Relaxed point defects in Cs5As3O10 (C2/c)

Each is one defect in a periodic cell, named by the atoms that it adds and removes. Nearby atoms may have rearranged, and its site needn't be the most stable one. Unless it was free, the lattice is the bulk crystal's, which may come from another functional.

One O vacancy (As12Cs20O39), relaxed in r2SCAN+rVV10:
71
Lattice="11.9035 0 -0.0713 -0.0541 -6.1051 10.26 0.1082 0 -20.52" pbc="T T T"
As 10.369 -0.837 -17.883
O 0.171 -0.212 -17.547
Cs 7.635 -1.668 -15.776
Cs 1.416 -1.693 -14.895
O 4.758 -1.289 -14.892
O 10.368 -2.684 -13.527
As 4.815 -1.275 -13.216
O 11.206 -0.055 -13.005
Cs 7.817 -4.397 -12.877
O 8.468 -0.878 -12.936
O 5.499 -2.644 -12.564
As 10.222 -1.327 -12.57
O 3.396 -0.761 -12.522
O 1.964 -4.573 -11.607
O 10.217 -1.604 -10.92
Cs 10.819 -4.57 -10.451
Cs 1.613 -1.723 -10.316
Cs 4.569 -4.468 -10.13
Cs 7.252 -1.622 -10.103
O 7.86 -4.579 -9.817
O 4.238 -1.52 -8.911
O 2.627 -5.52 -8.06
As 7.827 -4.761 -8.143
O 0.573 -3.609 -7.867
Cs 10.288 -1.716 -7.783
O 6.745 -5.959 -7.696
O 9.489 -5.27 -7.675
As 4.596 -0.573 -7.612
O 7.647 -3.303 -7.345
As 1.298 -4.966 -7.217
O 4.566 -1.198 -6.088
Cs 4.838 -4.408 -5.657
O 1.61 -4.809 -5.571
Cs 1.725 -1.75 -5.519
Cs 10.473 -4.341 -4.947
Cs 7.25 -1.69 -4.688
O 10.723 -1.264 -4.707
O 7.638 -4.829 -4.236
O 4.436 -2.762 -2.978
As 10.721 -1.291 -3.03
As 7.522 -5.458 -2.718
Cs 1.81 -4.383 -2.569
O 2.505 -0.904 -2.638
O 5.253 -0.088 -2.583
O 5.884 -6.032 -2.471
O 11.351 -2.694 -2.399
O 9.29 -0.751 -2.386
As 4.238 -1.335 -2.148
O 7.842 -4.542 -1.389
O 4.164 -1.521 -0.485
Cs 4.855 -4.472 -0.227
Cs 7.513 -1.613 -0.167
Cs 10.492 -4.413 -0.032
Cs 1.238 -1.536 0.321
O 1.921 -4.576 0.487
O 10.267 -1.314 1.037
As 1.848 -4.784 2.146
O 8.73 -5.337 2.213
O 6.142 -6.051 2.312
O 6.712 -3.367 2.262
O 0.86 -6.058 2.57
O 3.588 -5.188 2.634
Cs 4.293 -1.727 2.583
As 7.318 -4.784 2.892
O 1.619 -3.372 2.996
O 7.339 -4.811 4.567
Cs 10.796 -4.516 4.587
Cs 4.429 -4.411 5.507
O 1.586 -4.868 6.082
As 1.521 -5.507 7.6
O 11.801 -6.097 7.814
